Relaxed structures: Pa-3 PdAs2(100) on P4mm BaTiO3(210)

2 cells of PdAs2(100) on 2 of BaTiO3(210), with [01-1] along [001]; the film is strained by +4.6% and −5.0% in the plane and +0.7% along its normal. The learned potential PET-MAD placed the film on the substrate, for up to three pairs of terminations. DFT then relaxed up to 6 Å on each side of the interface, with the rest of the substrate held and the rest of the film rigid, and the same atoms of each slab alone.

The strained slab of Pa-3 PdAs2(100) alone (32 As and 16 Pd atoms), relaxed in r2SCAN+rVV10:
48
Lattice="8.0758 0 0 0 8.891 0 0 0 24" pbc="T T F"
As 6.134 4.104 6.792
As 2.096 8.55 6.792
As 1.044 3.005 6.851
As 5.082 7.45 6.851
Pd 4.175 0.735 7.616
Pd 0.153 0.796 7.648
Pd 0.137 5.181 7.616
Pd 4.191 5.242 7.648
As 6.214 2.078 8.124
As 3.119 2.986 8.087
As 2.176 6.523 8.124
As 7.157 7.431 8.087
As 1.282 0.665 9.815
As 0.332 4.081 9.779
As 5.32 5.111 9.815
As 4.37 8.527 9.779
Pd 2.337 2.894 10.507
Pd 6.34 2.87 10.501
Pd 2.302 7.316 10.501
Pd 6.375 7.34 10.507
As 7.395 0.661 11.189
As 4.326 1.621 11.194
As 3.357 5.107 11.189
As 0.288 6.066 11.194
As 1.313 2.886 12.814
As 6.339 3.884 12.793
As 5.351 7.332 12.814
As 2.301 8.329 12.793
Pd 0.299 0.675 13.51
Pd 4.32 0.665 13.51
Pd 0.282 5.11 13.51
Pd 4.337 5.12 13.51
As 6.351 1.9 14.211
As 3.285 2.903 14.193
As 2.313 6.345 14.211
As 7.323 7.349 14.193
As 0.224 4.209 15.902
As 4.262 8.655 15.902
As 1.179 0.7 15.965
As 5.217 5.145 15.965
Pd 6.266 2.876 16.445
Pd 2.275 2.951 16.435
Pd 2.228 7.322 16.445
Pd 6.312 7.397 16.435
As 7.19 0.694 17.22
As 3.152 5.139 17.22
As 4.237 1.779 17.25
As 0.199 6.224 17.25

The interface (32 As, 22 Ba, 66 O, 16 Pd and 22 Ti atoms), relaxed in r2SCAN+rVV10:
158
Lattice="8.0758 0 0 0 8.891 0 0 0 44.8" pbc="T T F"
O 3.878 2.6 6.69
O 7.916 2.6 6.69
Ti 2.057 2.871 7.122
Ti 6.095 2.871 7.122
O 1.995 7.292 7.133
O 6.033 7.292 7.133
Ba 4.03 8.812 7.77
Ba 8.068 8.812 7.77
O 1.975 4.438 7.868
O 6.013 4.438 7.868
O 1.952 1.781 8.523
O 5.99 1.781 8.523
Ti 2.083 6.333 8.578
Ti 6.121 6.333 8.578
O 3.945 6.262 8.803
O 7.983 6.262 8.803
Ba 0.004 3.646 9.711
Ba 4.042 3.646 9.711
O 1.95 8.058 9.681
O 5.988 8.058 9.681
O 3.93 0.906 10.474
O 7.968 0.906 10.474
Ti 2.094 0.82 10.611
Ti 6.132 0.82 10.611
O 1.968 5.273 10.624
O 6.005 5.273 10.624
O 1.96 2.625 11.397
O 5.998 2.625 11.397
Ba 0.011 7.054 11.392
Ba 4.049 7.054 11.392
O 1.974 0 12.325
O 6.012 0 12.325
Ti 2.087 4.446 12.325
O 3.953 4.446 12.325
Ti 6.125 4.446 12.325
O 7.991 4.446 12.325
Ba 0.013 1.778 13.214
Ba 4.051 1.778 13.214
O 1.974 6.224 13.214
O 6.012 6.224 13.214
O 1.974 3.556 14.103
O 6.012 3.556 14.103
Ti 2.087 8.002 14.103
O 3.953 8.002 14.103
Ti 6.125 8.002 14.103
O 7.991 8.002 14.103
O 1.974 0.889 14.992
O 6.012 0.889 14.992
Ba 0.013 5.335 14.992
Ba 4.051 5.335 14.992
Ti 2.087 2.667 15.881
O 3.953 2.667 15.881
Ti 6.125 2.667 15.881
O 7.991 2.667 15.881
O 1.974 7.113 15.881
O 6.012 7.113 15.881
Ba 0.013 0 16.77
Ba 4.051 0 16.77
O 1.974 4.446 16.77
O 6.012 4.446 16.77
O 1.974 1.778 17.659
O 6.012 1.778 17.659
Ti 2.087 6.224 17.659
O 3.953 6.224 17.659
Ti 6.125 6.224 17.659
O 7.991 6.224 17.659
Ba 0.013 3.556 18.548
Ba 4.051 3.556 18.548
O 1.974 8.002 18.548
O 6.012 8.002 18.548
Ti 2.087 0.889 19.437
O 3.953 0.889 19.437
Ti 6.125 0.889 19.437
O 7.991 0.889 19.437
O 1.974 5.335 19.437
O 6.012 5.335 19.437
Ba 0.007 7.133 20.331
Ba 4.043 7.134 20.318
O 1.963 2.704 20.354
O 6.008 2.703 20.356
O 5.993 0.049 21.16
O 1.966 0.056 21.17
Ti 2.108 4.481 21.187
Ti 6.146 4.471 21.19
O 3.933 4.444 21.262
O 7.971 4.453 21.276
Ba 0.013 1.746 22.081
Ba 4.038 1.747 22.096
O 1.964 6.213 22.072
O 5.965 6.204 22.068
O 3.956 8.005 22.941
O 7.976 7.975 22.911
Ti 2.067 7.903 22.995
Ti 6.058 7.891 22.978
O 1.975 3.599 23.101
O 6.003 3.587 23.105
O 5.968 0.881 23.94
O 1.944 0.902 23.99
Ba 4.052 5.328 24.15
Ba 8.071 5.325 24.224
O 1.988 7.146 24.628
O 5.977 7.143 24.625
Ti 6.133 2.623 24.664
Ti 2.085 2.692 24.678
O 3.91 2.519 24.827
O 7.982 2.566 24.795
Ba 8.005 8.713 25.413
Ba 3.992 8.747 25.643
O 5.914 4.103 25.891
O 2.01 4.264 25.879
As 2.22 5.27 27.445
As 5.332 4.286 27.606
As 6.346 1.108 27.692
As 1.412 8.832 28.022
Pd 4.345 6.471 28.207
Pd 0.335 6.559 28.324
Pd 0.348 2.107 28.537
Pd 4.35 2.119 28.473
As 7.391 4.354 28.903
As 6.39 7.808 28.857
As 2.369 3.372 29.037
As 3.486 8.689 29.126
As 4.474 5.444 30.572
As 1.461 6.46 30.645
As 0.51 0.942 30.715
As 5.466 2.006 30.716
Pd 6.482 4.239 31.315
Pd 6.498 8.635 31.323
Pd 2.441 4.241 31.378
Pd 2.539 8.65 31.459
As 7.574 6.426 32.031
As 3.508 2.014 32.081
As 0.414 2.985 32.056
As 4.518 7.35 32.071
As 6.506 0.761 33.648
As 2.469 5.207 33.648
As 5.519 4.209 33.669
As 1.481 8.655 33.669
Pd 0.45 1.988 34.364
Pd 4.505 1.998 34.365
Pd 0.467 6.443 34.365
Pd 4.488 6.433 34.364
As 7.491 4.226 35.048
As 3.453 8.672 35.048
As 2.48 3.223 35.066
As 6.518 7.668 35.066
As 0.392 1.087 36.756
As 5.384 2.023 36.82
As 4.43 5.532 36.756
As 1.347 6.468 36.82
Pd 2.396 4.199 37.3
Pd 6.48 4.274 37.289
Pd 6.434 8.645 37.3
Pd 2.442 8.72 37.289
As 3.319 2.017 38.075
As 0.366 3.102 38.105
As 7.357 6.462 38.075
As 4.404 7.547 38.105
